Relaxed point defects in Cd4OS3 (Pmn21)

Each is one defect in a periodic cell, named by the atoms that it adds and removes. Nearby atoms may have rearranged, and its site needn't be the most stable one. Unless it was free, the lattice is the bulk crystal's, which may come from another functional.

C in place of one O atom (CCd24O5S18, atomic moments summing to 1.3 μB), loosely relaxed in r2SCAN:
48
Lattice="0 6.9588 -6.5066 8.0312 0 -6.5066 -8.0312 -6.9588 -6.5066" pbc="T T T"
Cd -0.085 -1.162 -16.404
Cd 2.426 2.099 -16.149
S -0.026 1.289 -15.673
S -2.143 -2.297 -15.484
Cd 3.921 1.266 -13.655
Cd -4.011 1.184 -13.27
Cd -0.062 1.722 -13.219
Cd -0.019 -6.078 -12.891
Cd -2.105 -2.473 -12.94
Cd 1.821 -2.289 -12.929
Cd 6.139 4.729 -12.887
O -0.631 -0.326 -12.545
S 3.872 -0.899 -12.251
S -2.127 -4.846 -12.207
C -0.145 -1.434 -12.165
S 2.089 2.376 -12.208
S -4.095 -1.076 -12.131
S -2.173 2.516 -12.133
Cd -0.022 -1.458 -9.882
Cd -2.33 -4.613 -9.696
Cd 3.936 -0.873 -9.719
Cd 2.06 2.243 -9.661
Cd 5.744 2.236 -9.738
Cd 3.918 6.1 -9.678
Cd -5.935 -4.668 -9.634
Cd -4.09 -0.586 -9.585
Cd -2.193 2.202 -9.599
O -4.1 -5.727 -8.957
S -6.014 -2.209 -8.98
S -0.052 0.97 -8.971
O 3.913 1.214 -8.998
S 2.078 -2.409 -8.903
S -2.213 -2.215 -8.886
S -2.103 4.665 -8.945
S 1.947 4.676 -8.896
Cd 3.852 1.194 -6.806
Cd 1.794 -2.153 -6.375
Cd -0.09 0.939 -6.414
Cd -1.991 -2.033 -6.348
Cd 1.76 4.761 -6.332
S -2.15 2.267 -5.79
S -6.029 -4.713 -5.669
O -0.059 -1.157 -5.684
S 3.963 -1.068 -5.693
S 1.899 2.308 -5.674
O -0.085 5.759 -5.632
Cd -0.057 -1.199 -3.467
S -0.092 1.126 -2.439

C in place of one O atom (CCd24O5S18, charge +2), loosely relaxed in r2SCAN:
48
Lattice="0 6.9588 -6.5066 8.0312 0 -6.5066 -8.0312 -6.9588 -6.5066" pbc="T T T"
Cd -0.061 -1.172 -16.46
Cd 2.352 2.102 -16.135
S -2.138 -2.271 -15.551
S -0.048 1.23 -15.588
Cd 3.95 1.292 -13.661
Cd -4.116 1.24 -13.35
Cd -2.747 -2.54 -13.178
Cd 2.335 -2.459 -13.154
Cd -0.091 1.79 -13.191
Cd -0.054 -6.05 -13.014
Cd 6.131 4.738 -12.945
C 0.264 -1.331 -12.504
S -2.052 -4.678 -12.231
S 3.951 -0.85 -12.203
S 2.072 2.291 -12.195
O 7.892 5.83 -12.174
S -4.266 -0.955 -12.125
S -2.203 2.37 -12.111
O -0.635 -0.999 -11.875
Cd -5.928 -4.688 -9.755
Cd 5.756 2.237 -9.789
Cd -2.298 -4.625 -9.729
Cd 3.955 -0.839 -9.653
Cd 3.915 6.141 -9.738
Cd -4.073 -0.523 -9.58
Cd 2.108 2.277 -9.628
Cd -2.334 2.2 -9.544
S -5.969 -2.218 -9.105
Cd -0.067 -1.334 -9.051
O -4.094 -5.694 -9.012
S -0.082 1.121 -8.954
O 3.945 1.246 -8.985
S -2.094 4.668 -9
S 2.098 -2.41 -8.898
S 1.969 4.713 -8.938
S -2.306 -2.251 -8.822
Cd 3.932 1.219 -6.79
Cd -0.078 0.961 -6.366
Cd 1.636 4.776 -6.404
Cd 1.874 -2.214 -6.306
Cd -1.986 -2.135 -6.235
O -0.034 -1.19 -5.765
S -2.143 2.294 -5.817
S 1.932 2.346 -5.764
S 3.993 -1.036 -5.732
S -6.103 -4.675 -5.646
Cd -0.047 -1.203 -3.523
S -0.079 1.136 -2.527

C in place of one O atom (CCd24O5S18, charge -1, atomic moments summing to 0.6 μB), relaxed in r2SCAN:
48
Lattice="0 6.9588 -6.5066 8.0312 0 -6.5066 -8.0312 -6.9588 -6.5066" pbc="T T T"
Cd -0.015 -1.24 -16.572
Cd 2.265 2.276 -16.333
S 0.017 1.167 -15.765
S -2.071 -2.299 -15.559
Cd 4.029 1.25 -13.352
Cd 0.054 0.737 -13.266
Cd -3.969 1.269 -13.327
Cd -1.912 -2.081 -12.962
Cd 6.163 4.735 -12.974
Cd 0.007 -6.005 -12.935
Cd 1.896 -2.027 -12.939
S -2.04 -4.616 -12.352
C -0.039 -1.22 -12.28
S -4.173 -1.057 -12.321
S -1.876 2.216 -12.291
S 1.961 2.239 -12.307
Cd 0.038 -1.381 -10.122
Cd -2.221 -4.669 -9.816
Cd -3.99 -0.897 -9.786
Cd -2.093 2.165 -9.753
Cd 2.139 2.167 -9.775
Cd -5.865 -4.699 -9.688
Cd 4.005 -0.912 -9.738
Cd 5.84 2.227 -9.72
Cd 3.997 6.086 -9.739
O -3.981 1.201 -9.059
O -4.016 -5.741 -9.041
S -5.992 -2.263 -9.025
S 0.025 0.973 -8.988
O 3.998 1.188 -9.044
S -2.043 4.611 -9.013
S 2.03 4.615 -9.04
S -2.058 -2.304 -8.95
S 2.079 -2.324 -8.919
Cd 3.97 1.251 -6.837
Cd -0.006 0.845 -6.459
Cd 1.742 4.701 -6.503
Cd -1.782 -2.311 -6.437
Cd 1.856 -2.275 -6.405
S -5.999 -4.57 -5.853
S 4.003 -1.054 -5.773
S -3.872 -1.05 -5.758
S -1.974 2.301 -5.758
O -0.046 5.787 -5.786
O 0.026 -1.231 -5.72
S 1.954 2.286 -5.734
Cd -0.014 -1.247 -3.514
S -0.007 1.072 -2.497

C in place of one O atom (CCd24O5S18, charge +1, atomic moments summing to 0.7 μB), loosely relaxed in r2SCAN:
48
Lattice="0 6.9588 -6.5066 8.0312 0 -6.5066 -8.0312 -6.9588 -6.5066" pbc="T T T"
Cd -0.07 -1.15 -16.418
Cd 2.407 2.103 -16.121
S -0.052 1.283 -15.669
S -2.177 -2.281 -15.612
Cd 3.95 1.275 -13.621
Cd -4.08 1.25 -13.318
Cd -2.617 -2.438 -13.186
Cd -0.102 1.642 -13.232
Cd -0.046 -6.031 -12.93
Cd 2.077 -2.319 -12.931
Cd 6.114 4.745 -12.899
O -0.647 -0.781 -12.689
S -2.075 -4.643 -12.243
S 3.999 -0.882 -12.195
S 2.042 2.291 -12.209
S -4.255 -0.971 -12.097
S -2.163 2.399 -12.113
O 7.893 5.824 -12.145
C 0.178 -1.344 -12.015
Cd 5.748 2.206 -9.78
Cd -5.96 -4.634 -9.666
Cd -2.338 -4.586 -9.731
Cd -0.026 -1.39 -9.706
Cd 3.874 6.158 -9.745
Cd 3.951 -0.87 -9.646
Cd 2.08 2.25 -9.649
Cd -4.089 -0.565 -9.531
Cd -2.271 2.172 -9.545
O -4.11 -5.686 -8.993
S -6.019 -2.189 -8.953
O 3.926 1.23 -8.979
S -2.094 4.641 -8.953
S 2.084 -2.419 -8.882
S -2.223 -2.211 -8.866
S -0.057 1.028 -8.946
S 1.97 4.686 -8.912
Cd 3.9 1.254 -6.78
Cd -0.064 0.911 -6.386
Cd 1.645 4.774 -6.374
Cd 1.814 -2.212 -6.345
Cd -1.933 -2.125 -6.312
S -2.118 2.284 -5.812
O -0.03 -1.19 -5.68
S 3.954 -1.026 -5.74
S 1.903 2.346 -5.694
S -6.061 -4.69 -5.633
Cd -0.059 -1.213 -3.462
S -0.092 1.13 -2.463
